Relaxed surfaces of Fe8NiRh7 (Pm-3m)

Miller indices refer to the conventional cell with roughly a = 6.0 Å. A slab's termination, or an adsorbate's site, needn't be the most stable one. Unless it was free, the lattice is the bulk crystal's, which may come from another functional.

A (110) slab (24 Fe, 3 Ni and 21 Rh atoms, net moment 103 μB), relaxed in r2SCAN with the first 16 atoms held:
48
Lattice="5.957 0 0 0 8.4245 0 0 0 24.8928" pbc="T T F"
Fe 1.474 0 11.427
Fe 4.483 0 11.427
Rh 0 2.106 11.404
Rh 2.979 2.106 11.404
Fe 1.474 4.212 11.382
Fe 4.483 4.212 11.382
Rh 0 6.318 11.404
Rh 2.979 6.318 11.404
Ni 0 0 13.511
Rh 2.979 0 13.511
Fe 1.474 2.084 13.511
Fe 4.483 2.084 13.511
Rh 0 4.212 13.511
Rh 2.979 4.212 13.511
Fe 1.474 6.341 13.511
Fe 4.483 6.341 13.511
Fe 1.493 0 7.125
Fe 4.464 0 7.125
Fe 1.483 4.212 7.124
Fe 4.474 4.212 7.124
Rh 0 2.125 7.312
Rh 2.979 2.111 7.306
Rh 0 6.3 7.312
Rh 2.979 6.313 7.306
Rh 0 0 9.31
Rh 2.979 0 9.311
Fe 1.475 2.127 9.276
Fe 4.482 2.127 9.276
Ni 0 4.212 9.261
Rh 2.979 4.212 9.301
Fe 1.475 6.298 9.276
Fe 4.482 6.298 9.276
Fe 1.465 0 15.61
Fe 4.492 0 15.61
Rh 0 2.125 15.623
Rh 2.979 2.099 15.612
Fe 1.502 4.212 15.637
Fe 4.455 4.212 15.637
Rh 0 6.299 15.623
Rh 2.979 6.326 15.612
Ni 0 4.212 17.491
Rh 0 0 17.604
Rh 2.979 0 17.588
Rh 2.979 4.212 17.619
Fe 1.478 2.124 17.793
Fe 4.479 2.124 17.793
Fe 1.478 6.301 17.793
Fe 4.479 6.301 17.793

A (211) slab (40 Fe, 5 Ni and 35 Rh atoms, net moment 174.2 μB), relaxed in r2SCAN with the first 32 atoms held:
80
Lattice="8.4245 0 0 0 10.3179 0 0 0 25.3221" pbc="T T F"
Rh 0 0 10.831
Ni 4.212 0 10.831
Fe 0 2.589 10.805
Fe 4.212 2.552 10.831
Rh 0 5.159 10.831
Rh 4.212 5.159 10.831
Fe 4.212 7.766 10.831
Fe 0 7.729 10.856
Fe 2.128 0.851 12.034
Fe 6.296 0.851 12.034
Rh 2.106 3.439 12.047
Rh 6.318 3.439 12.047
Rh 2.106 8.598 12.047
Rh 6.318 8.598 12.047
Fe 2.084 6.028 12.059
Fe 6.341 6.028 12.059
Fe 4.212 9.467 13.237
Rh 0 1.72 13.263
Rh 4.212 1.72 13.263
Fe 0 4.326 13.263
Fe 4.212 4.29 13.288
Ni 0 6.879 13.263
Rh 4.212 6.879 13.263
Fe 0 9.431 13.263
Rh 2.106 0 14.479
Rh 6.318 0 14.479
Fe 2.128 2.589 14.491
Fe 6.296 2.589 14.491
Rh 2.106 5.159 14.479
Rh 6.318 5.159 14.479
Fe 2.084 7.729 14.466
Fe 6.341 7.729 14.466
Fe 2.084 7.663 7.247
Fe 6.34 7.663 7.247
Fe 2.065 2.523 7.268
Fe 6.359 2.523 7.268
Rh 2.079 5.089 7.349
Rh 6.346 5.089 7.349
Rh 2.099 10.273 7.363
Rh 6.325 10.273 7.363
Fe 4.212 5.999 8.246
Fe 0 0.894 8.274
Fe 4.212 0.853 8.281
Fe 0 6.006 8.274
Rh 4.212 3.354 8.408
Rh 0 8.531 8.423
Rh 4.212 8.523 8.408
Ni 0 3.351 8.483
Rh 2.104 1.716 9.644
Rh 6.321 1.716 9.644
Fe 2.093 4.291 9.591
Fe 6.331 4.291 9.591
Rh 2.109 6.881 9.646
Rh 6.315 6.881 9.646
Fe 2.133 9.464 9.616
Fe 6.291 9.464 9.616
Ni 4.212 3.379 15.618
Fe 0 0.887 15.677
Fe 4.212 0.877 15.701
Rh 0 3.473 15.666
Fe 4.212 5.988 15.729
Fe 0 6.056 15.668
Rh 0 8.614 15.658
Rh 4.212 8.603 15.668
Rh 2.101 1.806 16.886
Rh 6.323 1.806 16.886
Rh 2.093 6.984 16.905
Rh 6.331 6.984 16.905
Fe 2.138 4.326 17.027
Fe 6.287 4.326 17.027
Fe 2.094 9.495 17.061
Fe 6.331 9.495 17.061
Ni 0 0.126 17.802
Rh 0 5.217 17.922
Rh 4.212 0.104 17.956
Fe 4.212 2.727 17.985
Rh 4.212 5.283 17.986
Fe 0 7.909 18.048
Fe 0 2.63 18.057
Fe 4.212 7.853 18.075

A (210) slab (32 Fe, 4 Ni and 28 Rh atoms, net moment 138.5 μB), relaxed in r2SCAN with the first 28 atoms held:
64
Lattice="5.957 0 0 0 13.3203 0 0 0 25.0243" pbc="T T F"
Rh 0 0 10.507
Rh 2.979 0 10.507
Rh 0 6.66 10.507
Rh 2.979 6.66 10.507
Fe 1.474 2.005 11.152
Fe 4.483 2.005 11.152
Fe 1.474 8.679 11.18
Fe 4.483 8.679 11.18
Rh 0 3.996 11.839
Rh 2.979 3.996 11.839
Ni 0 10.656 11.839
Rh 2.979 10.656 11.839
Fe 1.474 5.987 12.526
Fe 4.483 5.987 12.526
Fe 1.474 12.633 12.498
Fe 4.483 12.633 12.498
Rh 0 1.332 13.171
Rh 2.979 1.332 13.171
Rh 0 7.992 13.171
Rh 2.979 7.992 13.171
Fe 1.474 3.351 13.844
Fe 4.483 3.351 13.844
Fe 1.474 9.997 13.816
Fe 4.483 9.997 13.816
Ni 0 5.328 14.503
Rh 2.979 5.328 14.503
Rh 0 11.988 14.503
Rh 2.979 11.988 14.503
Fe 1.567 10.018 7.265
Fe 4.39 10.018 7.265
Rh 0 5.335 7.976
Rh 2.979 5.333 7.988
Rh 0 11.959 7.959
Rh 2.979 11.998 8.004
Fe 1.464 0.706 8.428
Fe 4.493 0.706 8.428
Fe 1.485 7.3 8.404
Fe 4.472 7.3 8.404
Rh 2.979 2.59 9.234
Rh 0 9.272 9.162
Rh 2.979 9.255 9.17
Ni 0 2.577 9.337
Fe 1.474 4.601 9.776
Fe 4.483 4.601 9.776
Fe 1.464 11.297 9.852
Fe 4.493 11.297 9.852
Fe 1.502 0.711 15.235
Fe 4.455 0.711 15.235
Fe 1.473 7.31 15.187
Fe 4.484 7.31 15.187
Rh 0 2.747 15.761
Rh 2.979 2.756 15.764
Rh 0 9.374 15.805
Rh 2.979 9.37 15.796
Fe 1.476 4.672 16.58
Fe 4.481 4.672 16.58
Fe 1.489 11.29 16.643
Fe 4.468 11.29 16.643
Ni 0 13.242 16.88
Rh 0 6.707 17.045
Rh 2.979 6.704 17.048
Rh 2.979 13.276 17.025
Fe 1.51 8.759 17.722
Fe 4.447 8.759 17.722

A (111) slab (24 Fe, 3 Ni and 21 Rh atoms, net moment 104.9 μB), relaxed in r2SCAN with the first 16 atoms held:
48
Lattice="8.4245 0 0 4.2122 7.2958 0 0 0 23.8071" pbc="T T F"
Fe 0 0 10.645
Fe 4.212 0.026 10.609
Fe 2.128 3.635 10.609
Fe 6.296 3.635 10.609
Rh 2.106 1.216 11.478
Rh 6.318 1.216 11.478
Rh 4.212 4.864 11.478
Rh 8.424 4.864 11.478
Fe 4.212 2.432 12.311
Fe 8.424 2.406 12.347
Fe 6.296 6.093 12.347
Fe 10.553 6.093 12.347
Ni 0 0 13.198
Rh 4.212 0 13.198
Rh 2.106 3.648 13.198
Rh 6.318 3.648 13.198
Fe 8.424 2.421 7.343
Fe 6.309 6.085 7.343
Fe 10.54 6.085 7.343
Fe 4.212 2.432 7.403
Rh 0 0 8.158
Rh 4.212 0.011 8.15
Rh 2.116 3.642 8.15
Rh 6.309 3.642 8.15
Fe 2.119 1.223 8.715
Fe 6.306 1.223 8.715
Fe 4.212 4.849 8.715
Fe 8.424 4.864 8.688
Ni 4.212 2.432 9.812
Rh 8.424 2.433 9.797
Rh 6.32 6.079 9.797
Rh 10.529 6.079 9.797
Fe 8.424 4.864 14.022
Fe 2.08 1.201 14.068
Fe 6.345 1.201 14.068
Fe 4.212 4.894 14.068
Rh 4.212 2.432 14.893
Rh 8.424 2.438 14.907
Rh 6.324 6.077 14.907
Rh 10.525 6.077 14.907
Fe 0 0 15.739
Fe 6.322 3.65 15.793
Fe 10.527 3.65 15.793
Fe 8.424 7.292 15.793
Ni 8.424 4.864 16.23
Rh 2.092 1.208 16.47
Rh 6.332 1.208 16.47
Rh 4.212 4.88 16.47
